Relaxed structures from a DFT study of SiC(CH3)(NCH3)2 adsorbed on Co(0001)

They can include metastable forms and reference structures, such as a clean host or a free molecule. Learned potentials proposed many of the starting structures, and made any amorphous part.

A slab (C4Co64H9N2Si, net moment 102.9 μB), relaxed in rev-vdW-DF2 with the first 32 atoms held:
80
Lattice="9.913 0 0 -4.9565 8.5849 0 0 0 22.5" pbc="T T F"
Co 0 1.431 6
Co 2.478 1.431 6
Co 4.957 1.431 6
Co 7.435 1.431 6
Co -1.239 3.577 6
Co 1.239 3.577 6
Co 3.717 3.577 6
Co 6.196 3.577 6
Co -2.478 5.723 6
Co 0 5.723 6
Co 2.478 5.723 6
Co 4.957 5.723 6
Co -3.717 7.87 6
Co -1.239 7.87 6
Co 1.239 7.87 6
Co 3.717 7.87 6
Co 1.239 0.715 8.001
Co 3.717 0.715 8.001
Co 6.196 0.715 8.001
Co 8.674 0.715 8.001
Co 0 2.862 8.001
Co 2.478 2.862 8.001
Co 4.957 2.862 8.001
Co 7.435 2.862 8.001
Co -1.239 5.008 8.001
Co 1.239 5.008 8.001
Co 3.717 5.008 8.001
Co 6.196 5.008 8.001
Co -2.478 7.154 8.001
Co 0 7.154 8.001
Co 2.478 7.154 8.001
Co 4.957 7.154 8.001
Co 0.002 1.426 10.028
Co 2.486 1.422 10.014
Co 4.972 1.424 10.021
Co -1.261 3.567 10.048
Co 1.233 3.584 10.012
Co 3.731 3.583 10.037
Co -2.471 5.726 10.014
Co 0.022 5.728 10.018
Co -3.708 7.865 10.015
Co -1.225 7.864 10.027
Co 1.26 7.864 10.047
Co 3.712 7.873 10.027
Co 7.438 1.451 10.061
Co 6.193 3.569 10.074
Co 2.511 5.717 10.063
Co 4.96 5.715 10.083
Co 2.404 2.834 11.914
Co -0.023 2.852 11.95
Co -1.173 5.036 11.921
Co 1.229 0.715 11.957
Co 3.711 0.69 11.95
Co 6.2 0.71 11.979
Co 8.656 0.742 11.976
Co 4.88 2.796 12.007
Co 1.259 5.011 11.962
Co 6.3 5.047 12.014
Co 2.51 7.135 12.01
Co -2.471 7.181 11.961
Co 0.027 7.166 11.97
Co 4.976 7.229 11.979
Co 7.38 2.895 12.137
Co 3.722 4.929 12.154
N 4.387 3.647 13.718
N 6.727 4.153 13.732
Si 4.902 6.049 13.832
H 2.407 2.88 13.939
H -1.162 4.829 13.923
C 5.505 4.146 14.482
C -2.064 4.652 14.547
C 3.27 3.193 14.562
H -2.31 5.61 15.044
H 3.555 2.321 15.172
H 2.894 4.006 15.211
H -1.758 3.907 15.3
C 5.597 3.745 15.939
H 5.876 2.677 16.02
H 4.649 3.901 16.463
H 6.353 4.338 16.463

A slab (C4Co64H9N2Si, net moment 103 μB), relaxed in rev-vdW-DF2 with the first 32 atoms held:
80
Lattice="9.913 0 0 -4.9565 8.5849 0 0 0 22.5" pbc="T T F"
Co 0 1.431 6
Co 2.478 1.431 6
Co 4.957 1.431 6
Co 7.435 1.431 6
Co -1.239 3.577 6
Co 1.239 3.577 6
Co 3.717 3.577 6
Co 6.196 3.577 6
Co -2.478 5.723 6
Co 0 5.723 6
Co 2.478 5.723 6
Co 4.957 5.723 6
Co -3.717 7.87 6
Co -1.239 7.87 6
Co 1.239 7.87 6
Co 3.717 7.87 6
Co 1.239 0.715 8.001
Co 3.717 0.715 8.001
Co 6.196 0.715 8.001
Co 8.674 0.715 8.001
Co 0 2.862 8.001
Co 2.478 2.862 8.001
Co 4.957 2.862 8.001
Co 7.435 2.862 8.001
Co -1.239 5.008 8.001
Co 1.239 5.008 8.001
Co 3.717 5.008 8.001
Co 6.196 5.008 8.001
Co -2.478 7.154 8.001
Co 0 7.154 8.001
Co 2.478 7.154 8.001
Co 4.957 7.154 8.001
Co 2.477 1.424 10.042
Co -1.232 3.566 10.024
Co 1.258 3.568 10.014
Co 6.188 3.565 10.045
Co -2.463 5.724 10.021
Co 0.008 5.714 10.022
Co 2.487 5.701 10.012
Co 4.952 5.728 10.016
Co -3.71 7.87 10.037
Co -1.23 7.871 10.028
Co 1.244 7.867 10.014
Co 3.724 7.889 10.036
Co -0.018 1.415 10.073
Co 4.971 1.433 10.062
Co 7.437 1.433 10.081
Co 3.744 3.55 10.063
Co 6.186 5.082 11.924
Co -0.02 7.131 11.947
Co 2.488 7.08 11.91
Co 6.169 0.617 12.007
Co 1.206 0.72 12.014
Co 3.702 0.713 11.976
Co 0.049 2.901 11.975
Co 2.511 2.851 11.981
Co 7.43 2.974 12.011
Co -1.22 5.028 11.969
Co 1.246 4.99 11.956
Co 3.729 4.985 11.957
Co -2.474 7.177 11.966
Co 4.96 7.178 11.958
Co 5.02 2.822 12.134
Co 8.595 0.68 12.17
N 7.164 0.613 13.721
N 6.434 2.894 13.724
Si -0.933 2.27 13.843
H 6.009 4.988 13.912
H 2.538 7.102 13.949
C 7.032 1.833 14.482
C 6.299 4.116 14.537
C 2.361 8.004 14.569
H 7.248 4.379 15.042
H 1.452 7.813 15.163
H 3.239 8.09 15.235
H 5.494 4.01 15.283
C 6.619 1.715 15.933
H 5.553 1.428 15.999
H 7.218 0.97 16.466
H 6.752 2.667 16.458

A slab (C4Co64H9N2Si, net moment 103.1 μB), relaxed in rev-vdW-DF2 with the first 32 atoms held:
80
Lattice="9.913 0 0 -4.9565 8.5849 0 0 0 22.5" pbc="T T F"
Co 0 1.431 6
Co 2.478 1.431 6
Co 4.957 1.431 6
Co 7.435 1.431 6
Co -1.239 3.577 6
Co 1.239 3.577 6
Co 3.717 3.577 6
Co 6.196 3.577 6
Co -2.478 5.723 6
Co 0 5.723 6
Co 2.478 5.723 6
Co 4.957 5.723 6
Co -3.717 7.87 6
Co -1.239 7.87 6
Co 1.239 7.87 6
Co 3.717 7.87 6
Co 1.239 0.715 8.001
Co 3.717 0.715 8.001
Co 6.196 0.715 8.001
Co 8.674 0.715 8.001
Co 0 2.862 8.001
Co 2.478 2.862 8.001
Co 4.957 2.862 8.001
Co 7.435 2.862 8.001
Co -1.239 5.008 8.001
Co 1.239 5.008 8.001
Co 3.717 5.008 8.001
Co 6.196 5.008 8.001
Co -2.478 7.154 8.001
Co 0 7.154 8.001
Co 2.478 7.154 8.001
Co 4.957 7.154 8.001
Co 0.015 1.433 10.038
Co 4.963 1.435 10.019
Co 7.435 1.436 10.015
Co -1.235 3.588 10.022
Co 3.73 3.575 10.015
Co 6.201 3.587 10.031
Co -2.469 5.74 10.049
Co 2.462 5.7 10.048
Co 4.975 5.735 10.017
Co -1.234 7.856 10.028
Co 1.241 7.864 10.027
Co 3.723 7.853 10.012
Co 2.479 1.433 10.082
Co 1.233 3.569 10.075
Co 0.021 5.709 10.061
Co -3.702 7.896 10.062
Co 8.617 0.66 11.916
Co 3.78 5.047 11.92
Co 3.792 0.688 11.98
Co 6.194 0.7 11.956
Co -0.096 2.821 12.006
Co 4.987 2.85 11.966
Co 2.571 2.931 12.016
Co 7.411 2.864 11.952
Co -1.242 5.011 11.98
Co 6.22 5.022 11.972
Co 0.018 7.12 11.976
Co 2.461 7.131 11.95
Co -2.477 7.187 12.011
Co 4.974 7.17 11.96
Co 1.236 4.936 12.136
Co 1.187 0.76 12.155
N 0.397 1.975 13.72
N 2 3.754 13.729
Si 2.75 1.244 13.837
H 8.667 0.629 13.942
H 3.604 5.164 13.921
C 1.384 2.7 14.483
C 2.991 4.479 14.545
C -0.55 1.23 14.565
H 3.692 3.787 15.049
H -0.03 0.507 15.219
H 8.74 1.909 15.171
H 2.494 5.121 15.291
C 1.078 2.988 15.937
H 0.289 3.76 16.008
H 0.738 2.09 16.463
H 1.966 3.352 16.462

A slab (C4Co64H9N2Si, net moment 103 μB), relaxed in rev-vdW-DF2 with the first 32 atoms held:
80
Lattice="9.913 0 0 -4.9565 8.5849 0 0 0 22.5" pbc="T T F"
Co 0 1.431 6
Co 2.478 1.431 6
Co 4.957 1.431 6
Co 7.435 1.431 6
Co -1.239 3.577 6
Co 1.239 3.577 6
Co 3.717 3.577 6
Co 6.196 3.577 6
Co -2.478 5.723 6
Co 0 5.723 6
Co 2.478 5.723 6
Co 4.957 5.723 6
Co -3.717 7.87 6
Co -1.239 7.87 6
Co 1.239 7.87 6
Co 3.717 7.87 6
Co 1.239 0.715 8.001
Co 3.717 0.715 8.001
Co 6.196 0.715 8.001
Co 8.674 0.715 8.001
Co 0 2.862 8.001
Co 2.478 2.862 8.001
Co 4.957 2.862 8.001
Co 7.435 2.862 8.001
Co -1.239 5.008 8.001
Co 1.239 5.008 8.001
Co 3.717 5.008 8.001
Co 6.196 5.008 8.001
Co -2.478 7.154 8.001
Co 0 7.154 8.001
Co 2.478 7.154 8.001
Co 4.957 7.154 8.001
Co 0.005 1.417 10.015
Co 2.476 1.426 10.021
Co 4.962 1.428 10.021
Co 7.447 1.429 10.018
Co -1.233 3.593 10.043
Co 1.244 3.594 10.044
Co 3.724 3.566 10.015
Co 6.202 3.576 10.032
Co 4.961 5.719 10.044
Co -3.704 7.857 10.022
Co -1.225 7.855 10.041
Co 1.229 7.854 10.028
Co 3.72 7.856 10.036
Co -2.459 5.706 10.059
Co 0.005 5.731 10.109
Co 2.468 5.712 10.059
Co 3.704 0.747 11.939
Co 6.218 0.741 11.936
Co 0.005 2.793 11.921
Co 1.244 0.688 11.958
Co 8.668 0.691 11.971
Co 2.494 2.857 11.954
Co 4.96 2.869 11.965
Co 7.422 2.857 11.954
Co 3.708 4.958 11.999
Co 6.196 5.004 11.998
Co -2.483 7.15 11.967
Co 2.473 7.167 11.994
Co 4.985 7.162 12.009
Co -1.218 4.973 12.091
Co 1.216 4.977 12.117
Co 0 7.227 12.069
Si 3.743 6.384 13.732
N -0.059 4.867 13.819
H -0.011 2.725 13.891
N -0.063 7.172 14.014
H 4.915 0.677 14.164
C -0.049 3.603 14.573
C -0.065 5.995 14.604
C -0.05 8.386 14.831
H -0.965 3.469 15.173
H 0.841 3.512 15.217
H 0.855 8.445 15.461
H -0.949 8.464 15.465
C -0.052 5.851 16.101
H -0.885 5.22 16.44
H 0.881 5.362 16.426
H -0.124 6.815 16.608
